Relaxed crystal structures

Cs4SrSn3Se9 (R3), relaxed in PBE:
{"group": "R3", "cell": {"a": 14.939, "c": 9.927}, "sites": [["Cs", "3a", 0, 0, 0], ["Cs", "9b", 0.0103, 0.56, 0.317], ["Sr", "3a", 0, 0, 0.4566], ["Sn", "9b", 0.0133, 0.4427, 0.914], ["Se", "9b", 0.0236, 0.4278, 0.6536], ["Se", "9b", 0.0345, 0.8401, 0.2861], ["Se", "9b", 0.1719, 0.0574, 0.6803]]}

K4SnSe4 (P-421c), relaxed in PBE:
{"group": "P-42_1c", "cell": {"a": 9.024, "c": 8.07}, "sites": [["Sn", "2a", 0, 0, 0], ["Se", "8e", 0.0867, 0.2227, 0.1753], ["K", "8e", 0.4085, 0.1998, 0.9685]]}

Li2SrSnSe4 (I-42m), relaxed in PBE:
{"group": "I-42m", "cell": {"a": 7.065, "c": 8.38}, "sites": [["Sn", "2a", 0, 0, 0], ["Sr", "2b", 0, 0, 0.5], ["Li", "4d", 0, 0.5, 0.25], ["Se", "8i", 0.2092, 0.2092, 0.1758]]}

Cs2Na2SnSe4 (Ibam), relaxed in PBE:
{"group": "Ibam", "cell": {"a": 7.142, "b": 12.118, "c": 15.329}, "sites": [["Sn", "4a", 0, 0, 0.25], ["Na", "8g", 0, 0.2973, 0.25], ["Cs", "8j", 0.2354, 0.8783, 0], ["Se", "16k", 0.1929, 0.1217, 0.1461]]}

Cs2Li2SnSe4 (Ibam), relaxed in PBE:
{"group": "Ibam", "cell": {"a": 6.283, "b": 12.187, "c": 14.954}, "sites": [["Sn", "4a", 0, 0, 0.25], ["Li", "8g", 0, 0.2739, 0.25], ["Cs", "8j", 0.2695, 0.8804, 0], ["Se", "16k", 0.2154, 0.1301, 0.1498]]}

K2BaSnSe4 (I-42d), relaxed in PBE:
{"group": "I-42d", "cell": {"a": 11.425, "c": 8.334}, "sites": [["Sn", "4a", 0, 0, 0], ["Ba", "4b", 0, 0, 0.5], ["K", "8d", 0.7895, 0.25, 0.125], ["Se", "16e", 0.1765, 0.0321, 0.189]]}
